Relaxed structures from a DFT study of Cu on Ti's site in TiO2 (I41/amd)

They can include metastable forms, forms that only their symmetry keeps from distorting, and reference structures, such as a clean host or a free molecule. Many lattices were held, and may come from another functional. Learned potentials proposed many of the starting structures, and made any amorphous part.

A supercell with the defect (1 Cu, 108 O and 53 Ti atoms, charge -2, net moment 1 μB), relaxed in HSE06:
162
Lattice="-3.7775 7.5551 9.5809 -7.5551 3.7775 -9.5809 -13.2214 -1.8888 4.7904" pbc="T T T"
O -15.124 2.826 -6.406
O -11.363 2.826 -6.385
O -7.555 2.833 -6.102
Ti -13.203 2.83 -5.998
Ti -9.383 2.829 -5.985
Ti -5.733 2.834 -5.988
O -13.232 4.721 -5.573
O -9.477 4.725 -5.558
O -17.001 2.836 -4.013
O -13.217 2.834 -4.003
O -9.483 2.835 -3.963
O -5.622 2.834 -3.961
O -9.417 6.61 -4.015
Ti -17.004 4.715 -3.598
Ti -13.223 4.713 -3.594
Ti -9.452 4.701 -3.591
O -15.115 4.723 -3.176
O -11.34 4.75 -3.177
O -7.552 4.716 -3.173
O -16.973 0.948 -1.598
O -13.215 0.946 -1.61
O -9.441 0.941 -1.606
O -5.661 0.936 -1.605
O -1.892 0.979 -1.63
O -20.775 4.69 -1.618
O -17 4.725 -1.617
O -13.228 4.717 -1.618
O -9.443 4.718 -1.611
O -5.663 4.726 -1.605
O -13.23 8.467 -1.636
O -9.437 8.465 -1.634
Ti -15.138 0.95 -1.205
Ti -7.559 0.943 -1.205
Ti -3.772 0.934 -1.199
Ti -11.342 0.954 -1.198
Ti -18.896 4.718 -1.196
Ti -15.115 4.728 -1.197
Ti -11.336 4.749 -1.189
Ti -7.557 4.728 -1.202
Ti -11.334 8.56 -1.208
O -18.857 2.841 -0.761
O -15.101 2.842 -0.776
O -11.333 2.831 -0.785
O -7.549 2.834 -0.782
O -3.777 2.835 -0.78
O -18.89 6.609 -0.783
O -15.113 6.613 -0.779
O -11.336 6.589 -0.793
O -7.552 6.61 -0.78
O -11.333 8.484 0.723
O -11.319 0.948 0.775
O -7.56 0.945 0.78
O -3.778 0.946 0.782
O -15.137 0.952 0.783
O -18.895 4.729 0.785
O -15.11 4.728 0.781
O -11.335 4.719 0.779
O -7.558 4.723 0.78
O -15.115 8.498 0.78
Ti -18.878 2.819 1.202
Ti -15.1 2.836 1.199
Ti -7.555 2.831 1.193
Ti -3.77 2.825 1.197
Ti -11.333 2.859 1.185
Ti -22.672 6.598 1.189
Ti -18.89 6.605 1.198
Ti -15.104 6.617 1.202
Ti -7.558 6.614 1.197
Ti -11.334 6.678 1.167
Ti -15.048 10.388 1.233
Cu -11.334 10.391 1.156
O -13.222 2.831 1.608
O -9.442 2.837 1.61
O -5.668 2.832 1.611
O -16.994 2.858 1.624
O -20.77 6.628 1.61
O -16.999 6.613 1.62
O -13.224 6.617 1.617
O -9.443 6.615 1.615
O -13.249 10.388 1.674
O -11.327 -0.913 3.154
O -15.108 2.842 3.178
O -11.328 2.845 3.171
O -7.557 2.834 3.17
O -3.779 2.832 3.174
O -18.89 6.609 3.177
O -15.112 6.609 3.178
O -11.332 6.64 3.176
O -7.554 6.607 3.175
Ti -13.217 -0.997 3.579
Ti -9.443 -0.953 3.583
Ti -16.996 2.835 3.596
Ti -13.218 2.816 3.604
Ti -9.45 2.833 3.591
Ti -5.669 2.83 3.588
Ti -1.879 2.825 3.593
Ti -20.783 6.623 3.592
Ti -16.999 6.617 3.596
Ti -13.214 6.612 3.603
Ti -9.455 6.618 3.594
Ti -5.672 6.614 3.596
O -9.443 0.946 4.007
O -13.215 0.97 3.992
O -16.998 4.723 4.015
O -13.215 4.733 4.011
O -9.442 4.724 4.007
O -5.67 4.719 3.999
O -20.807 8.498 4.009
O -17.013 8.494 4.015
O -13.251 8.494 4.029
O -9.41 8.493 4.027
O -13.22 -0.925 5.512
O -16.997 2.834 5.575
O -13.223 2.84 5.567
O -9.446 2.833 5.566
O -5.691 2.829 5.56
O -20.776 6.609 5.569
O -17 6.608 5.575
O -13.212 6.609 5.579
O -9.461 6.605 5.573
O -5.659 6.607 5.567
Ti -13.22 0.88 5.954
Ti -16.996 4.722 5.992
Ti -13.22 4.703 5.982
Ti -9.44 4.725 5.986
Ti -5.656 4.713 5.982
Ti -20.839 8.501 6.02
Ti -17.022 8.5 6.001
Ti -13.235 8.498 5.994
Ti -9.432 8.509 5.994
O -15.111 0.942 6.402
O -11.331 0.946 6.405
O -18.888 4.723 6.405
O -15.111 4.725 6.405
O -11.333 4.715 6.409
O -7.563 4.73 6.4
O -3.779 4.678 6.356
O -18.88 8.503 6.408
O -15.111 8.486 6.41
O -11.33 8.51 6.41
O -7.555 8.472 6.408
O -22.64 8.5 6.464
O -16.999 4.716 7.967
O -13.221 4.719 7.97
O -9.442 4.724 7.967
Ti -15.109 4.725 8.39
Ti -11.336 4.725 8.383
Ti -7.553 4.732 8.382
O -3.778 6.61 8.495
O -15.101 2.828 8.789
O -18.881 6.61 8.796
O -15.104 6.609 8.791
O -11.329 6.61 8.796
O -7.523 6.609 8.802
O -15.121 4.719 10.355
O -11.327 4.722 10.356
Ti -18.87 6.62 10.775
Ti -15.105 6.625 10.771
Ti -11.313 6.609 10.784
O -17.001 6.651 11.148
O -13.22 6.601 11.186
O -9.454 6.614 11.2
